Relaxed point defects in MgTa2O6 (P42/mnm)

Each is one defect in a periodic cell, named by the atoms that it adds and removes. Nearby atoms may have rearranged, and its site needn't be the most stable one. Unless it was free, the lattice is the bulk crystal's, which may come from another functional.

O in place of one Mg atom (Mg9O61Ta20, charge -1, atomic moments summing to 0.9 μB), loosely relaxed in r2SCAN:
90
Lattice="0 4.7242 9.1908 9.4484 -4.7242 0 4.7242 9.4484 0" pbc="T T T"
Mg 9.454 -0.019 0.008
O 12.858 5.152 1.316
Ta 6.921 -2.208 1.502
O 5.627 -0.885 1.548
Ta 2.323 2.344 1.535
Ta 7.112 2.313 1.501
Ta 11.835 2.295 1.509
Ta 7.132 7.039 1.506
O 10.374 -1.001 1.631
O 8.504 0.947 1.584
O 3.794 0.963 1.575
O 5.708 3.748 1.582
O 10.443 3.747 1.584
O 3.808 5.651 1.587
O 8.55 5.653 1.595
O 8.88 -3.227 1.722
O 5.774 8.433 1.681
O 10.917 6.117 2.924
O 7.946 -1.337 2.978
O 1.536 1.337 3.025
O 6.14 1.398 2.967
O 10.855 1.374 2.974
O 3.342 3.313 2.974
O 8.064 3.301 2.964
Ta 4.758 4.681 3.027
Ta 9.481 4.66 3.036
O 6.192 6.084 2.964
O 3.346 7.969 3.007
O 8.098 8.019 2.969
Ta 4.812 9.324 3.01
Ta 9.436 -0.006 3.122
Ta 4.646 0.076 3.092
O 13.314 5.604 4.547
O 5.639 8.507 4.549
O 3.829 0.916 4.608
O 8.56 0.908 4.599
Mg 2.353 2.378 4.588
Mg 7.107 2.352 4.575
O 0.874 3.802 4.584
O 5.645 3.811 4.576
O 10.369 3.807 4.582
O 3.85 5.605 4.564
O 8.605 5.616 4.555
Mg 2.377 7.056 4.593
Mg 7.129 7.05 4.56
Mg 11.828 7.083 4.573
O 10.34 8.558 4.571
Ta 4.729 4.718 6.111
Ta 9.469 4.741 6.134
Ta 4.701 9.454 6.094
Ta 9.46 0.015 6.246
O 6.108 1.432 6.17
O 10.87 1.402 6.192
O 3.357 3.286 6.178
O 8.022 3.356 6.17
O 6.16 6.125 6.164
O 10.877 6.12 6.177
O 3.332 8.041 6.185
O 8.061 8.024 6.168
O 12.76 8.026 6.187
Ta 9.501 9.424 6.159
O 6.167 10.801 6.176
O 8.427 0.999 7.493
O 1.01 3.693 7.468
O 3.777 5.685 7.54
O 5.694 8.479 7.545
Ta 7.09 2.386 7.617
O 5.673 3.806 7.563
O 10.395 3.755 7.567
O 8.511 5.677 7.566
Ta 7.091 7.098 7.606
O 10.426 8.487 7.586
O 3.799 10.384 7.561
O 8.51 10.36 7.564
Ta 7.095 11.791 7.622
Ta 2.362 7.085 7.68
Ta 11.866 7.08 7.653
Mg 4.682 4.762 9.145
O 3.286 3.233 9.162
O 7.951 3.287 9.164
O 10.908 6.128 9.179
O 1.527 6.215 9.182
O 6.198 6.183 9.158
O 12.701 7.869 9.177
O 3.287 8.005 9.177
O 7.999 7.971 9.164
Mg 4.754 9.418 9.165
Mg 9.467 9.435 9.181
O 6.224 10.876 9.176
O 10.834 10.997 9.152

O in place of one Mg atom (Mg9O61Ta20, charge -3, atomic moments summing to 0.9 μB), loosely relaxed in r2SCAN:
90
Lattice="0 4.7242 9.1908 9.4484 -4.7242 0 4.7242 9.4484 0" pbc="T T T"
Mg 9.441 -0.001 0.007
O 4.728 9.457 0.928
Ta 6.978 -2.235 1.512
O 5.615 -0.834 1.539
Ta 7.112 2.343 1.539
Ta 11.835 2.339 1.514
Ta 2.315 2.397 1.518
O 5.668 3.735 1.547
O 8.558 5.556 1.54
Ta 7.21 6.973 1.5
O 10.348 -0.968 1.614
O 3.737 0.965 1.61
O 8.513 0.984 1.566
O 10.436 3.763 1.614
O 3.833 5.695 1.601
O 12.949 5.985 2.02
O 5.932 8.168 2.007
Ta 4.724 9.442 2.823
O 7.888 -1.193 3.007
O 1.427 1.419 2.974
O 6.138 1.413 2.974
O 10.854 1.388 2.961
O 3.327 3.329 2.967
O 8.032 3.316 2.973
Ta 4.785 4.701 3.018
O 6.293 5.917 3.005
O 10.672 6.257 3.01
O 8.223 7.919 3.003
O 3.297 8.023 2.978
Ta 4.665 0.022 3.059
Ta 9.407 0.014 3.115
Ta 9.504 4.717 3.07
Mg 7.087 7.073 4.549
O 3.793 0.896 4.588
O 8.58 0.956 4.614
Mg 2.345 2.373 4.562
Mg 7.095 2.359 4.587
O 0.867 3.815 4.576
O 5.608 3.779 4.598
O 10.359 3.812 4.592
O 3.861 5.626 4.56
O 8.534 5.583 4.6
O 13.273 5.646 4.588
Mg 2.376 7.073 4.569
Mg 11.817 7.104 4.564
O 5.644 8.527 4.578
O 10.367 8.602 4.601
Ta 4.727 9.437 5.978
Ta 4.724 4.715 6.11
Ta 9.469 9.423 6.146
Ta 9.455 0.013 6.237
O 6.089 1.443 6.186
O 10.885 1.41 6.178
O 3.343 3.295 6.172
O 8.002 3.355 6.189
Ta 9.425 4.762 6.151
O 6.146 6.118 6.177
O 10.838 6.128 6.158
O 8.045 8.026 6.173
O 12.757 8.046 6.183
O 3.333 8.054 6.163
O 6.17 10.816 6.178
O 8.434 1.02 7.47
O 1.018 3.71 7.464
Ta 7.076 2.372 7.628
O 5.657 3.797 7.575
O 10.386 3.765 7.562
O 3.778 5.69 7.55
O 8.493 5.683 7.58
Ta 11.87 7.032 7.639
Ta 2.371 7.114 7.643
Ta 7.042 7.124 7.629
O 5.683 8.491 7.563
O 10.405 8.477 7.559
O 3.796 10.398 7.556
O 8.513 10.378 7.577
Ta 7.084 11.787 7.614
O 1.567 6.278 9.146
Mg 4.741 9.449 9.137
O 3.292 3.23 9.167
O 7.949 3.303 9.169
Mg 4.674 4.778 9.166
O 10.898 6.118 9.172
O 6.181 6.195 9.164
O 12.612 7.901 9.151
O 7.996 7.972 9.162
O 3.287 8.052 9.168
Mg 9.502 9.391 9.173
O 6.229 10.869 9.163
O 10.881 10.946 9.178

O in place of one Mg atom (Mg9O61Ta20, charge +1, atomic moments summing to 0.9 μB), loosely relaxed in r2SCAN:
90
Lattice="0 4.7242 9.1908 9.4484 -4.7242 0 4.7242 9.4484 0" pbc="T T T"
O 3.288 -1.453 0.014
Mg 9.448 -0.017 0.005
O 3.116 3.101 0
Mg 4.727 4.683 0.019
Mg 9.464 4.712 -0.001
O 6.227 6.171 0.019
O 1.165 1.419 0.142
O 9.46 -4.015 0.261
O 13.474 5.733 1.414
Ta 6.963 -2.2 1.506
Ta 7.102 2.339 1.528
Ta 11.839 2.345 1.468
Ta 7.172 7.047 1.536
O 10.4 -0.956 1.606
O 5.638 -0.894 1.556
O 8.467 0.934 1.592
O 3.708 0.953 1.616
O 5.638 3.741 1.611
O 10.409 3.726 1.575
O 3.781 5.642 1.617
O 8.56 5.66 1.609
Ta 2.385 2.471 1.725
O 5.787 8.393 1.77
O 8.048 -1.453 2.935
O 10.971 6.068 2.899
O 3.321 8.073 2.946
O 1.407 1.394 3.019
O 6.109 1.41 2.975
O 10.852 1.389 2.957
O 8.045 3.319 2.971
Ta 9.51 4.658 3.044
O 6.22 6.082 3.023
O 8.119 7.999 3.002
Ta 9.441 0.033 3.099
Ta 4.658 0.065 3.103
O 3.313 3.327 3.088
Ta 4.817 4.774 3.064
Ta 4.847 9.285 3.129
Mg 11.79 2.323 4.512
O 3.78 0.897 4.603
O 8.524 0.883 4.567
Mg 7.089 2.353 4.585
O 0.879 3.82 4.581
O 5.616 3.822 4.601
O 10.352 3.79 4.59
O 3.848 5.64 4.58
O 8.619 5.625 4.563
O 13.331 5.586 4.603
Mg 11.83 7.046 4.563
Mg 7.163 7.051 4.613
O 5.669 8.489 4.634
O 10.342 8.572 4.587
Mg 2.334 2.388 4.664
Ta 4.716 4.718 6.136
Ta 9.423 4.732 6.134
O 3.307 8.035 6.115
Ta 9.431 -0.053 6.202
O 10.85 1.396 6.186
O 6.055 1.459 6.172
O 3.345 3.296 6.208
O 7.987 3.375 6.174
O 6.141 6.118 6.202
O 10.87 6.098 6.187
O 8.038 8.04 6.211
O 12.769 7.975 6.178
Ta 9.461 9.445 6.157
Ta 4.759 9.553 6.182
O 6.167 10.834 6.21
O 8.381 1.007 7.371
O 1.003 3.717 7.49
Ta 2.405 7.16 7.461
Ta 7.049 2.383 7.622
O 10.377 3.732 7.577
O 5.646 3.806 7.604
O 3.714 5.673 7.574
O 8.5 5.681 7.582
Ta 7.079 7.083 7.643
Ta 11.794 7.088 7.642
O 5.633 8.463 7.583
O 10.409 8.492 7.578
O 3.759 10.342 7.616
O 8.498 10.391 7.59
Ta 7.12 11.839 7.697
O 7.983 3.257 9.164
Mg 4.671 4.813 9.179
O 10.895 6.145 9.173
O 6.172 6.201 9.185
O 12.686 7.908 9.158
O 7.97 7.988 9.187
O 10.924 10.919 9.182

O in place of one Ta atom (Mg10O61Ta19, charge -1), loosely relaxed in r2SCAN:
90
Lattice="0 4.7242 9.1908 9.4484 -4.7242 0 4.7242 9.4484 0" pbc="T T T"
O 3.24 -1.451 0.041
Mg 4.724 -0.004 0.003
Mg 9.427 -0.015 0.017
O 6.178 1.474 0.014
O 7.99 3.255 0.011
O 6.14 6.278 0.067
Ta 2.488 2.446 1.38
O 13.161 5.723 1.393
Ta 7.127 2.34 1.535
Ta 7.188 -2.453 1.564
O 10.398 -1.046 1.635
O 5.63 -0.925 1.608
O 8.487 0.923 1.615
O 3.765 0.978 1.605
Ta 11.93 2.447 1.63
O 5.674 3.756 1.616
O 10.394 3.756 1.579
O 3.751 5.61 1.589
O 8.527 5.621 1.578
Ta 7.262 6.966 1.581
O 5.81 8.822 1.753
O 5.452 9.513 2.848
O 8.019 -1.407 2.993
Ta 4.786 -0.007 3.032
O 1.425 1.206 2.964
O 6.135 1.426 3.009
O 10.835 1.363 2.97
O 3.267 3.266 3.011
O 8.052 3.31 2.983
Ta 4.716 4.705 3.031
O 10.824 6.117 2.984
O 6.105 6.155 2.954
O 3.273 7.952 3.026
O 8.03 8.029 3.005
Ta 9.479 -0.019 3.076
Ta 9.569 4.615 3.12
O 3.797 0.893 4.607
O 8.546 0.881 4.592
Mg 7.081 2.369 4.606
O 0.884 3.78 4.607
O 5.614 3.831 4.592
O 10.353 3.781 4.623
O 3.81 5.593 4.584
O 8.549 5.591 4.575
Mg 2.381 7.059 4.562
Mg 7.111 7.062 4.599
Mg 11.756 7.098 4.593
O 10.327 8.556 4.595
Mg 2.398 2.372 4.659
O 13.183 5.734 4.727
O 5.758 8.524 4.737
Ta 4.65 9.511 5.938
Ta 9.342 -0.078 6.146
Ta 4.714 4.742 6.134
O 6.101 1.425 6.191
O 10.851 1.383 6.15
O 3.303 3.331 6.246
O 8.01 3.319 6.187
Ta 9.339 4.773 6.2
O 6.123 6.141 6.2
O 10.807 6.129 6.193
O 3.31 8.023 6.188
O 8.057 8.013 6.224
O 12.721 8.044 6.195
Ta 9.432 9.466 6.151
O 6.113 10.899 6.235
Ta 2.294 7.052 7.514
O 8.48 0.979 7.552
O 0.935 3.809 7.614
O 5.656 3.792 7.575
O 10.377 3.758 7.576
O 3.764 5.687 7.585
O 8.458 5.668 7.611
Ta 6.979 7.189 7.648
O 5.677 8.533 7.638
O 10.41 8.502 7.563
O 3.756 10.402 7.589
O 8.454 10.399 7.607
Ta 7.041 2.375 7.68
Ta 11.758 6.966 7.702
Ta 7.039 11.817 7.661
O 3.298 8.024 9.137
Mg 4.736 9.512 9.147
Mg 9.394 0.056 9.186
O 7.939 3.3 9.161
O 10.873 6.148 9.161
O 1.487 6.21 9.167
O 12.732 7.955 9.189
Mg 9.489 9.406 9.168
O 10.852 10.942 9.156

O in place of one Ta atom (Mg10O61Ta19, charge -3), loosely relaxed in r2SCAN:
90
Lattice="0 4.7242 9.1908 9.4484 -4.7242 0 4.7242 9.4484 0" pbc="T T T"
Mg 9.451 -4.689 0.045
Mg 9.434 0.034 0
O 12.705 3.286 0.002
O 10.931 1.493 0.052
O 5.834 8.436 1.213
O 13.167 5.715 1.41
Ta 7.103 2.364 1.538
Ta 11.864 2.386 1.531
Ta 7.032 7.168 1.531
Ta 7.214 -2.467 1.572
O 5.662 -0.934 1.596
O 10.399 -0.923 1.593
O 3.782 0.947 1.573
O 8.521 0.977 1.613
Ta 2.241 2.236 1.649
O 5.697 3.769 1.598
O 10.476 3.791 1.645
O 8.547 5.648 1.591
O 3.818 5.707 1.579
O 8.054 -1.366 2.989
Ta 4.742 -0.029 2.982
O 6.144 1.42 2.983
O 10.89 1.437 2.99
O 3.334 3.347 2.957
O 8.058 3.317 2.984
Ta 4.719 4.708 3.034
Ta 9.445 4.774 3.035
O 6.146 6.119 2.953
O 10.858 6.161 3.012
O 8.017 8.055 3.014
Ta 9.486 0.001 3.054
O 1.487 1.468 3.067
O 3.373 7.934 3.18
O 4.72 8.543 3.312
O 3.865 0.925 4.592
O 8.569 0.917 4.591
Mg 2.374 2.36 4.602
Mg 7.093 2.365 4.596
O 5.635 3.839 4.583
O 10.335 3.839 4.618
O 0.918 3.858 4.606
O 3.814 5.608 4.59
O 8.547 5.635 4.592
Mg 7.066 7.044 4.563
Mg 11.783 7.154 4.591
O 5.339 8.274 4.613
O 10.346 8.553 4.573
Mg 11.769 2.36 4.679
O 13.163 5.811 4.821
Ta 4.609 9.606 6.025
Ta 4.698 4.728 6.127
Ta 9.447 9.474 6.098
Ta 9.483 0.062 6.159
O 6.148 1.405 6.192
O 10.858 1.424 6.232
O 3.33 3.305 6.178
O 8.027 3.328 6.188
Ta 9.421 4.718 6.154
O 6.136 6.121 6.196
O 10.824 6.166 6.236
O 3.262 8.088 6.241
O 8.009 8.056 6.151
O 12.73 8.118 6.242
O 6.175 10.8 6.175
O 0.961 3.741 7.537
O 8.513 10.381 7.55
O 8.503 0.99 7.587
O 5.679 3.785 7.55
O 10.38 3.792 7.606
O 3.77 5.683 7.576
O 8.49 5.701 7.574
Ta 11.805 7.116 7.621
Ta 7.03 7.16 7.622
O 5.667 8.483 7.585
O 10.376 8.499 7.594
O 3.763 10.432 7.635
Ta 7.072 2.377 7.688
Ta 2.427 7.178 7.727
Ta 7.095 11.783 7.664
O 3.373 3.182 9.107
O 6.262 10.823 9.136
O 7.949 3.322 9.164
Mg 4.751 4.714 9.176
O 1.452 6.219 9.184
O 6.206 6.19 9.188
O 3.289 8.013 9.184
O 7.999 7.987 9.184
Mg 4.745 9.436 9.162
Mg 9.452 9.464 9.185
O 10.873 10.95 9.158

O in place of one Ta atom (Mg10O61Ta19, charge -5), loosely relaxed in r2SCAN:
90
Lattice="0 4.7242 9.1908 9.4484 -4.7242 0 4.7242 9.4484 0" pbc="T T T"
Mg 4.733 9.455 0.084
O 13.142 5.746 1.366
O 5.728 8.435 1.406
O 10.372 -0.908 1.545
Ta 7.082 2.349 1.539
Ta 6.986 7.186 1.528
Ta 7.189 -2.442 1.561
O 5.664 -0.903 1.584
O 3.758 0.953 1.584
O 8.476 0.962 1.608
Ta 2.228 2.278 1.61
Ta 11.902 2.494 1.608
O 5.671 3.766 1.564
O 10.363 3.779 1.561
O 8.507 5.641 1.568
O 3.792 5.691 1.555
O 8.038 -1.384 2.98
Ta 4.715 -0.028 2.991
O 6.121 1.431 2.987
O 10.834 1.388 2.953
O 1.421 1.574 3.016
O 8.017 3.315 2.982
O 12.612 3.285 3.021
O 3.331 3.353 2.955
Ta 4.699 4.731 2.987
Ta 9.422 4.768 2.99
O 6.165 6.081 2.951
O 10.834 6.15 2.987
O 8.079 7.999 2.975
Ta 9.488 -0.001 3.055
O 3.848 0.897 4.592
O 8.543 0.909 4.58
Mg 2.355 2.341 4.587
Mg 7.078 2.369 4.589
Mg 11.778 2.405 4.596
O 5.609 3.833 4.568
O 10.286 3.828 4.59
O 0.907 3.862 4.602
O 3.811 5.627 4.571
O 8.525 5.635 4.567
Mg 7.083 7.071 4.579
Mg 11.811 7.117 4.595
O 10.364 8.554 4.564
O 13.167 5.741 4.746
O 5.197 7.945 4.671
O 6.245 9.017 4.675
Ta 4.711 9.481 5.842
Ta 4.701 4.727 6.097
Ta 9.411 4.736 6.132
Ta 9.489 9.432 6.126
Ta 9.435 0.024 6.168
O 6.134 1.424 6.175
O 10.839 1.422 6.186
O 3.321 3.317 6.17
O 7.993 3.339 6.172
O 6.175 6.058 6.222
O 10.803 6.16 6.188
O 8.118 7.976 6.222
O 3.226 8.085 6.216
O 12.751 8.096 6.217
O 6.099 10.958 6.233
O 8.493 10.385 7.535
O 8.482 1.002 7.575
O 0.967 3.817 7.592
O 5.638 3.773 7.556
O 10.344 3.768 7.573
O 3.763 5.682 7.552
O 8.477 5.664 7.581
Ta 7.034 7.141 7.628
O 5.692 8.478 7.558
O 10.429 8.521 7.569
O 3.785 10.393 7.554
Ta 7.067 11.794 7.639
Ta 7.056 2.393 7.675
Ta 11.842 6.985 7.663
Ta 2.394 7.158 7.655
O 7.929 3.337 9.147
O 10.892 6.191 9.132
O 3.263 8.008 9.135
Mg 4.718 9.432 9.095
O 6.22 10.859 9.138
O 10.844 10.966 9.144
O 3.307 3.23 9.151
Mg 4.713 4.719 9.17
Mg 9.434 4.77 9.174
O 1.449 6.2 9.172
O 6.179 6.183 9.188
O 7.987 7.973 9.186
O 12.712 7.993 9.16
Mg 9.442 9.451 9.162

O in place of one Ta atom (Mg10O61Ta19, charge -7), loosely relaxed in r2SCAN:
90
Lattice="0 4.7242 9.1908 9.4484 -4.7242 0 4.7242 9.4484 0" pbc="T T T"
O 7.169 -0.888 0.039
Mg 5.082 -0.215 0.048
Mg 9.344 -0.107 0.038
O 1.598 1.372 0.026
O 10.907 1.438 0.022
O 8.038 3.24 0.045
Mg 9.464 4.712 0.038
O 8.676 -2.491 0.066
O 6.188 1.52 0.054
Mg 9.307 -4.508 0.241
O 5.718 8.465 1.348
Ta 7.261 -2.471 1.526
O 10.444 -0.968 1.591
O 3.87 0.915 1.595
O 8.509 0.938 1.64
Ta 2.332 2.237 1.638
Ta 7.129 2.366 1.594
O 5.717 3.779 1.62
O 8.497 5.644 1.641
O 3.799 5.671 1.58
Ta 6.987 7.243 1.567
Ta 11.964 2.557 1.682
O 10.387 3.764 1.659
O 12.754 5.333 1.714
O 5.595 -1.126 1.842
O 8.116 -1.449 2.974
O 1.533 1.441 3.025
O 6.154 1.395 3.023
O 10.865 1.379 2.973
O 3.392 3.302 2.988
O 8.043 3.29 3.046
Ta 4.717 4.749 3.033
O 6.139 6.135 2.991
Ta 4.715 -0.024 3.074
Ta 9.527 -0.014 3.073
Ta 9.465 4.819 3.061
O 10.794 6.159 3.11
O 7.983 8.061 3.064
O 3.303 7.838 3.166
O 8.586 0.851 4.588
Mg 2.374 2.282 4.618
O 0.951 3.789 4.583
O 5.661 3.834 4.576
O 10.32 3.797 4.646
O 3.803 5.564 4.594
Mg 7.101 7.058 4.627
Mg 11.851 7.066 4.612
O 10.407 8.539 4.643
O 3.867 0.866 4.673
Mg 7.126 2.344 4.665
Mg 11.768 2.317 4.662
O 8.516 5.597 4.652
O 13.193 5.68 4.766
O 5.752 8.412 4.802
Ta 4.737 9.421 5.884
Ta 4.718 4.669 6.146
Ta 9.458 -0.109 6.196
O 6.183 1.404 6.231
O 3.295 3.286 6.173
Ta 9.458 4.702 6.187
O 10.828 6.127 6.236
O 3.327 7.985 6.24
O 12.801 7.964 6.217
Ta 9.603 9.45 6.198
O 6.166 10.831 6.246
O 10.868 1.361 6.253
O 8.064 3.29 6.253
O 6.16 6.072 6.264
O 8.128 7.991 6.271
O 8.399 0.815 7.432
O 5.613 3.622 7.427
O 1.009 3.727 7.597
O 10.416 3.735 7.619
O 3.821 5.627 7.6
O 8.506 5.639 7.622
O 10.458 8.48 7.635
O 8.529 10.36 7.597
Ta 11.852 6.921 7.748
Ta 2.453 7.07 7.702
Ta 7.059 7.151 7.652
O 5.719 8.479 7.658
O 3.785 10.35 7.653
Ta 7.108 11.748 7.682
Ta 7.215 2.4 7.844
O 3.368 3.193 9.186
O 3.313 7.969 9.17
O 12.746 7.972 9.185
Mg 4.742 9.419 9.162
O 6.242 10.855 9.189
O 10.829 10.908 9.154

O in place of one Ta atom (Mg10O61Ta19, charge -2, atomic moments summing to 0.9 μB), loosely relaxed in r2SCAN:
90
Lattice="0 4.7242 9.1908 9.4484 -4.7242 0 4.7242 9.4484 0" pbc="T T T"
Mg 9.413 -4.676 0.007
O 3.263 -1.466 0.025
Mg 4.726 -0.006 0.004
Mg 9.427 -0.009 0.021
O 6.182 1.466 0.022
O 12.729 3.237 0.002
O 7.99 3.255 0.023
O 6.141 6.276 0.06
Ta 2.47 2.434 1.39
O 13.139 5.722 1.368
Ta 7.118 2.338 1.538
Ta 7.184 -2.455 1.566
O 10.402 -1.02 1.626
O 5.63 -0.923 1.611
O 8.485 0.929 1.621
O 3.778 0.98 1.598
Ta 11.922 2.459 1.627
O 5.668 3.756 1.621
O 10.387 3.768 1.586
O 3.743 5.615 1.59
O 8.509 5.643 1.59
Ta 7.232 7.012 1.58
O 5.864 8.8 1.611
O 5.517 9.47 2.77
O 1.439 1.224 2.898
O 8.023 -1.4 2.989
Ta 4.777 -0.01 3.038
O 6.133 1.425 3.015
O 10.831 1.373 2.974
O 3.264 3.271 3.01
O 8.044 3.315 2.988
Ta 4.709 4.713 3.03
O 10.819 6.126 2.99
O 6.096 6.157 2.953
O 3.271 7.952 3.025
O 8.037 8.029 3.019
Ta 9.482 -0.019 3.075
Ta 9.545 4.64 3.113
O 3.807 0.882 4.614
O 8.549 0.884 4.595
Mg 2.377 2.331 4.636
Mg 7.081 2.371 4.608
O 0.883 3.78 4.605
O 5.609 3.832 4.589
O 10.337 3.794 4.618
O 3.808 5.599 4.589
O 8.534 5.6 4.583
Mg 2.374 7.076 4.567
Mg 7.092 7.07 4.611
Mg 11.785 7.082 4.599
O 10.343 8.552 4.596
O 13.2 5.728 4.702
O 5.751 8.463 4.837
Ta 4.672 9.486 5.9
Ta 4.706 4.736 6.137
Ta 9.349 -0.072 6.154
O 6.109 1.424 6.19
O 10.847 1.389 6.15
O 3.3 3.32 6.229
O 8.002 3.326 6.189
Ta 9.338 4.782 6.204
O 6.135 6.105 6.232
O 10.801 6.137 6.198
O 3.287 8.032 6.196
O 8.083 7.996 6.245
O 12.724 8.052 6.205
Ta 9.454 9.448 6.159
O 6.116 10.899 6.236
Ta 2.295 7.066 7.52
O 8.483 0.982 7.557
O 0.945 3.812 7.608
O 5.643 3.777 7.577
O 10.366 3.762 7.578
O 3.756 5.68 7.584
O 8.464 5.664 7.625
Ta 6.979 7.194 7.649
O 10.418 8.512 7.578
O 3.75 10.404 7.609
O 8.459 10.392 7.601
Ta 7.042 2.375 7.686
Ta 11.779 6.953 7.706
O 5.681 8.528 7.672
Ta 7.044 11.805 7.652
O 3.296 8.015 9.139
O 7.933 3.309 9.162
O 1.474 6.23 9.159
O 10.868 6.156 9.167
Mg 9.476 9.418 9.176
Mg 4.727 9.51 9.15
O 10.84 10.95 9.156

O in place of one Ta atom (Mg10O61Ta19, charge -4, atomic moments summing to 0.9 μB), loosely relaxed in r2SCAN:
90
Lattice="0 4.7242 9.1908 9.4484 -4.7242 0 4.7242 9.4484 0" pbc="T T T"
Mg 4.731 9.449 0.086
O 13.157 5.741 1.389
O 5.725 8.432 1.424
Ta 7.091 2.35 1.53
Ta 6.988 7.182 1.528
Ta 7.194 -2.45 1.564
O 5.658 -0.906 1.577
O 10.364 -0.937 1.569
O 3.761 0.952 1.579
O 8.479 0.957 1.594
Ta 2.228 2.266 1.621
Ta 11.921 2.479 1.624
O 5.678 3.767 1.567
O 10.396 3.778 1.562
O 8.52 5.635 1.577
O 3.803 5.686 1.552
O 8.028 -1.381 2.986
Ta 4.731 -0.03 2.973
O 6.127 1.43 2.977
O 10.838 1.388 2.952
O 1.458 1.517 3.045
O 8.032 3.304 2.971
O 3.323 3.35 2.956
Ta 4.706 4.716 2.989
Ta 9.44 4.754 2.979
O 6.166 6.089 2.965
O 10.844 6.148 2.992
O 3.215 7.972 3.049
O 8.071 8.003 2.982
Ta 9.476 0.006 3.054
O 3.835 0.909 4.585
O 8.543 0.908 4.585
Mg 2.365 2.379 4.596
Mg 7.084 2.37 4.586
Mg 11.761 2.371 4.61
O 5.614 3.832 4.568
O 10.31 3.814 4.592
O 0.897 3.857 4.6
O 3.814 5.624 4.566
O 8.559 5.605 4.566
Mg 7.169 6.99 4.554
Mg 11.786 7.14 4.597
O 5.206 8.011 4.615
O 10.348 8.563 4.566
O 6.167 8.987 4.613
O 13.16 5.753 4.738
Ta 4.617 9.565 5.949
Ta 4.703 4.728 6.096
Ta 9.436 4.708 6.129
Ta 9.465 9.472 6.102
Ta 9.428 0.023 6.169
O 6.129 1.425 6.175
O 10.841 1.413 6.203
O 3.319 3.325 6.176
O 8.009 3.327 6.172
O 6.145 6.12 6.164
O 10.816 6.152 6.193
O 8.061 8.019 6.167
O 3.235 8.087 6.224
O 12.741 8.094 6.223
O 6.096 10.939 6.224
O 5.659 3.793 7.543
O 8.469 5.678 7.546
O 5.685 8.486 7.545
O 8.486 10.394 7.537
O 8.479 0.996 7.582
O 0.959 3.802 7.591
O 10.356 3.766 7.588
O 3.772 5.685 7.554
Ta 7.035 7.147 7.618
O 10.394 8.514 7.562
O 3.77 10.412 7.558
Ta 7.067 2.394 7.679
Ta 11.775 7.04 7.685
Ta 2.396 7.142 7.681
Ta 7.068 11.804 7.652
O 7.939 3.329 9.148
O 10.889 6.188 9.141
O 3.264 8.001 9.143
Mg 4.719 9.428 9.11
O 6.217 10.865 9.139
O 10.854 10.962 9.142
O 3.302 3.236 9.15
Mg 4.721 4.723 9.164
Mg 9.431 4.765 9.173
O 1.451 6.189 9.182
O 6.183 6.192 9.169
O 7.985 7.98 9.169
O 12.709 7.994 9.169
Mg 9.44 9.459 9.16

O in place of one Ta atom (Mg10O61Ta19, charge -6, atomic moments summing to 0.9 μB), loosely relaxed in r2SCAN:
90
Lattice="0 4.7242 9.1908 9.4484 -4.7242 0 4.7242 9.4484 0" pbc="T T T"
O 8.656 -2.332 0.019
O 3.328 -1.535 0
O 7.38 -0.878 0.031
Mg 4.815 -0.091 0.036
Mg 9.437 0.011 0.032
O 1.525 1.389 0.033
O 10.911 1.447 0.014
O 8.026 3.231 0.042
O 12.752 3.223 0.004
Mg 9.478 4.707 0.028
O 6.239 6.101 0.005
O 6.202 1.46 0.05
Mg 14.098 4.799 0.19
O 5.727 8.418 1.393
Ta 7.262 -2.489 1.546
O 10.434 -0.954 1.598
O 3.827 0.918 1.61
Ta 7.122 2.353 1.588
O 5.703 3.752 1.629
O 10.41 3.763 1.644
O 12.882 5.391 1.643
O 3.801 5.648 1.592
O 8.512 5.625 1.626
Ta 6.991 7.192 1.583
O 5.605 -1.056 1.733
O 8.527 0.959 1.658
Ta 2.287 2.233 1.656
Ta 11.963 2.514 1.682
O 8.102 -1.437 2.971
O 1.502 1.448 3.049
O 6.157 1.388 3.023
O 10.868 1.368 2.99
O 3.37 3.297 3.002
O 8.046 3.295 3.038
Ta 4.708 4.721 3.046
Ta 9.469 4.793 3.045
O 6.149 6.094 3.01
Ta 4.733 -0.048 3.057
Ta 9.52 -0.012 3.087
O 10.818 6.161 3.054
O 3.289 7.857 3.147
O 8.02 8.026 3.056
O 8.578 0.854 4.609
Mg 2.378 2.28 4.629
O 0.943 3.793 4.606
O 5.648 3.809 4.607
O 10.328 3.802 4.637
O 3.81 5.561 4.615
O 8.539 5.605 4.632
Mg 7.102 7.05 4.627
Mg 11.854 7.065 4.61
O 10.407 8.535 4.629
O 3.874 0.863 4.66
Mg 7.121 2.338 4.652
Mg 2.331 7.048 4.661
O 13.188 5.674 4.764
O 5.751 8.402 4.8
Ta 4.734 9.414 5.878
Ta 9.463 -0.094 6.204
O 6.173 1.418 6.245
O 3.306 3.274 6.201
O 8.059 3.299 6.245
Ta 4.72 4.661 6.157
Ta 9.468 4.722 6.175
O 10.837 6.133 6.223
O 3.323 7.977 6.245
O 12.797 7.976 6.221
Ta 9.571 9.437 6.189
O 6.16 10.825 6.25
O 10.855 1.367 6.257
O 6.161 6.057 6.265
O 8.12 7.999 6.268
O 8.411 0.813 7.498
O 5.617 3.68 7.532
O 0.99 3.726 7.62
O 10.423 3.757 7.613
O 3.796 5.621 7.616
O 8.524 5.665 7.6
O 10.463 8.487 7.624
O 8.533 10.357 7.603
Ta 11.868 6.932 7.731
Ta 2.433 7.089 7.706
Ta 7.05 7.14 7.656
O 5.707 8.459 7.662
O 3.782 10.344 7.651
Ta 7.095 11.728 7.693
Ta 7.182 2.396 7.782
O 3.296 7.951 9.182
Mg 4.731 9.401 9.165
O 10.859 10.944 9.165
